Relaxed structures: I41/amd MoB(001) on Im-3m Ta(100)

9 cells of MoB(001) on 8 of Ta(100), with [100] along [01-1]; the film is strained by −0.3% and −0.3% in the plane and +0.4% along its normal. The learned potential PET-MAD placed the film on the substrate, for up to three pairs of terminations. DFT then relaxed up to 6 Å on each side of the interface, with the rest of the substrate held and the rest of the film rigid, and the same atoms of each slab alone.

The interface (54 B, 54 Mo and 56 Ta atoms), relaxed in r2SCAN+rVV10:
164
Lattice="6.588 6.588 0 -6.588 6.588 0 0 0 35.84" pbc="T T F"
Ta -0.006 3.293 6.509
Ta 3.288 3.293 6.509
Ta -3.3 6.587 6.509
Ta -0.006 6.587 6.509
Ta 3.288 6.587 6.509
Ta 6.582 6.587 6.509
Ta -0.006 9.881 6.509
Ta 3.288 9.881 6.509
Ta 1.643 1.644 7.949
Ta -1.651 4.938 7.949
Ta 1.643 4.938 7.949
Ta 4.937 4.938 7.949
Ta -1.651 8.232 7.949
Ta 1.643 8.232 7.949
Ta 4.937 8.232 7.949
Ta 1.643 11.526 7.949
Ta -0.002 3.292 9.615
Ta 3.292 3.292 9.615
Ta -3.296 6.586 9.615
Ta -0.002 6.586 9.615
Ta 3.292 6.586 9.615
Ta 6.586 6.586 9.615
Ta -0.002 9.88 9.615
Ta 3.292 9.88 9.615
Ta -1.647 1.647 11.293
Ta 1.647 1.647 11.293
Ta -4.941 4.941 11.293
Ta -1.647 4.941 11.293
Ta 1.647 4.941 11.293
Ta 4.941 4.941 11.293
Ta -1.647 8.235 11.293
Ta 1.647 8.235 11.293
Ta 0.001 0.007 12.92
Ta -3.295 3.294 12.931
Ta 3.289 3.295 12.92
Ta -3.29 6.586 12.895
Ta 0.001 6.59 12.931
Ta 3.289 6.595 12.899
Ta 0 9.885 12.929
Ta -0.003 3.3 12.956
Ta -1.649 1.659 14.549
Ta 1.641 1.654 14.535
Ta 1.638 4.947 14.549
Ta -1.643 11.528 14.549
Ta -1.647 4.943 14.558
Ta -1.634 8.245 14.565
Ta 1.621 8.264 14.579
Ta 1.639 11.518 14.566
Ta 3.293 6.592 16.14
Ta -3.299 6.596 16.16
Ta 0.001 0.06 16.257
Ta -3.24 3.303 16.277
Ta 3.237 3.296 16.256
Ta -0.006 6.537 16.276
Ta -0.005 3.302 16.38
Ta -0.099 9.976 16.395
B -4.898 8.196 17.013
B -1.736 5.033 17.103
B 1.731 5.016 17.073
B 4.868 8.153 17.076
B 0.032 7.683 18.24
B -2.134 9.857 18.194
B 2.204 9.855 18.241
B 0.03 12.022 18.197
Mo -4.357 5.447 18.377
Mo 4.43 5.459 18.381
Mo -2.149 7.657 18.377
Mo 2.21 7.678 18.386
B 0.023 3.275 18.557
Mo 0.029 1.129 18.705
Mo -2.119 3.27 18.719
Mo 2.17 3.271 18.704
Mo 0.029 5.417 18.718
Mo 0.039 9.849 18.886
Mo -2.182 5.481 20.454
Mo 2.245 5.484 20.454
Mo -4.347 7.646 20.46
Mo 0.017 7.625 20.491
Mo 4.404 7.642 20.454
Mo -2.199 9.847 20.47
Mo 2.263 9.87 20.492
Mo 0.04 12.087 20.471
Mo 0.032 3.268 20.622
B 0.033 1.066 21.2
B -2.171 3.273 21.205
B 2.233 3.266 21.2
B -4.368 5.463 21.17
B 0.026 5.47 21.205
B 4.43 5.457 21.152
B -2.164 7.668 21.17
B 2.22 7.668 21.163
B 0.029 9.858 21.222
B 3.328 4.373 22.206
B -3.265 6.565 22.204
B 1.136 6.566 22.213
B 5.514 6.559 22.206
B -1.072 8.759 22.213
B 3.322 8.752 22.214
B 1.128 10.96 22.213
B 1.148 2.152 22.253
B -1.087 4.386 22.253
Mo -3.268 4.374 22.949
Mo -5.458 6.559 22.947
Mo -1.075 6.567 22.949
Mo 3.325 6.562 22.928
Mo -3.259 8.757 22.947
Mo 1.131 8.756 22.947
Mo -1.074 10.961 22.943
Mo -1.081 2.157 22.962
Mo 1.142 4.381 22.962
Mo 1.128 2.172 24.726
Mo -1.068 4.368 24.726
Mo 3.324 4.368 24.726
Mo -3.264 6.564 24.726
Mo 1.128 6.564 24.726
Mo 5.52 6.564 24.726
Mo -1.068 8.76 24.726
Mo 3.324 8.76 24.726
Mo 1.128 10.956 24.726
B -1.07 2.171 25.428
B -3.266 4.367 25.428
B 1.126 4.367 25.428
B -5.462 6.563 25.428
B -1.07 6.563 25.428
B 3.322 6.563 25.428
B -3.266 8.759 25.428
B 1.126 8.759 25.428
B -1.07 10.955 25.428
B 0.027 1.073 26.5
B -2.169 3.269 26.5
B 2.223 3.269 26.5
B -4.365 5.465 26.5
B 0.027 5.465 26.5
B 4.42 5.465 26.5
B -2.169 7.662 26.5
B 2.223 7.662 26.5
B 0.027 9.857 26.5
Mo 0.029 3.269 27.135
Mo -2.167 5.465 27.135
Mo 2.225 5.465 27.135
Mo -4.363 7.661 27.135
Mo 0.029 7.661 27.135
Mo 4.421 7.661 27.135
Mo -2.167 9.857 27.135
Mo 2.225 9.857 27.135
Mo 0.029 12.053 27.135
Mo 0.027 1.078 29.039
Mo -2.169 3.274 29.039
Mo 2.223 3.274 29.039
Mo -4.365 5.47 29.039
Mo 0.027 5.47 29.039
Mo 4.419 5.47 29.039
Mo -2.169 7.666 29.039
Mo 2.223 7.666 29.039
Mo 0.027 9.862 29.039
B 0.028 3.275 29.37
B -2.168 5.471 29.37
B 2.224 5.471 29.37
B -4.364 7.667 29.37
B 0.028 7.667 29.37
B 4.42 7.667 29.37
B -2.168 9.863 29.37
B 2.224 9.863 29.37
B 0.028 12.059 29.37

The strained slab of I41/amd MoB(001) alone (54 B and 54 Mo atoms), relaxed in r2SCAN+rVV10:
108
Lattice="6.588 6.588 0 -6.588 6.588 0 0 0 25.6" pbc="T T F"
B 0.02 3.279 7.203
B -2.176 5.475 7.203
B 2.216 5.475 7.203
B -4.372 7.671 7.203
B 0.02 7.671 7.203
B 4.412 7.671 7.203
B -2.176 9.867 7.203
B 2.216 9.867 7.203
B 0.02 12.063 7.203
Mo 0.02 1.083 7.629
Mo -2.176 3.28 7.629
Mo 2.216 3.28 7.629
Mo -4.372 5.476 7.629
Mo 0.02 5.476 7.629
Mo 4.412 5.476 7.629
Mo -2.176 7.672 7.629
Mo 2.216 7.672 7.629
Mo 0.02 9.868 7.629
Mo 0.02 3.279 9.477
Mo -2.176 5.475 9.477
Mo 2.216 5.475 9.477
Mo -4.372 7.671 9.477
Mo 0.02 7.671 9.477
Mo 4.412 7.671 9.477
Mo -2.176 9.867 9.477
Mo 2.216 9.867 9.477
Mo 0.02 12.063 9.477
B 0.02 1.083 10.153
B -2.176 3.279 10.153
B 2.216 3.279 10.153
B -4.372 5.475 10.153
B 0.02 5.475 10.153
B 4.412 5.475 10.153
B -2.176 7.671 10.153
B 2.216 7.672 10.153
B 0.02 9.867 10.153
B 1.118 2.181 11.201
B -1.078 4.378 11.201
B 3.314 4.377 11.201
B -3.274 6.574 11.201
B 1.118 6.574 11.201
B 5.51 6.574 11.201
B -1.078 8.77 11.201
B 3.314 8.77 11.201
B 1.118 10.966 11.201
Mo -1.078 2.181 11.906
Mo -3.274 4.377 11.906
Mo 1.118 4.377 11.906
Mo -5.47 6.573 11.906
Mo -1.078 6.573 11.907
Mo 3.314 6.573 11.906
Mo -3.274 8.77 11.907
Mo 1.118 8.77 11.906
Mo -1.078 10.966 11.906
Mo 1.118 2.182 13.693
Mo -1.078 4.378 13.693
Mo 3.314 4.378 13.693
Mo -3.274 6.574 13.693
Mo 1.118 6.574 13.693
Mo 5.51 6.574 13.693
Mo -1.078 8.77 13.693
Mo 3.314 8.77 13.693
Mo 1.118 10.966 13.693
B -1.079 2.18 14.396
B -3.275 4.377 14.396
B 1.117 4.377 14.396
B -5.471 6.573 14.396
B -1.079 6.573 14.396
B 3.313 6.573 14.396
B -3.275 8.769 14.396
B 1.117 8.769 14.396
B -1.079 10.965 14.396
B 0.018 1.083 15.467
B -2.178 3.279 15.467
B 2.214 3.279 15.467
B -4.374 5.475 15.467
B 0.018 5.475 15.467
B 4.41 5.475 15.467
B -2.178 7.671 15.467
B 2.214 7.671 15.467
B 0.018 9.867 15.467
Mo 0.019 3.279 16.103
Mo -2.177 5.475 16.103
Mo 2.215 5.475 16.103
Mo -4.373 7.671 16.103
Mo 0.019 7.671 16.103
Mo 4.411 7.671 16.103
Mo -2.177 9.867 16.103
Mo 2.215 9.867 16.103
Mo 0.019 12.063 16.103
Mo 0.018 1.088 18.006
Mo -2.178 3.284 18.006
Mo 2.214 3.284 18.006
Mo -4.374 5.48 18.006
Mo 0.018 5.48 18.006
Mo 4.41 5.48 18.006
Mo -2.178 7.676 18.006
Mo 2.214 7.676 18.006
Mo 0.018 9.872 18.006
B 0.018 3.284 18.337
B -2.178 5.48 18.337
B 2.214 5.48 18.337
B -4.374 7.676 18.337
B 0.018 7.676 18.337
B 4.41 7.676 18.337
B -2.178 9.872 18.337
B 2.214 9.872 18.337
B 0.018 12.068 18.337
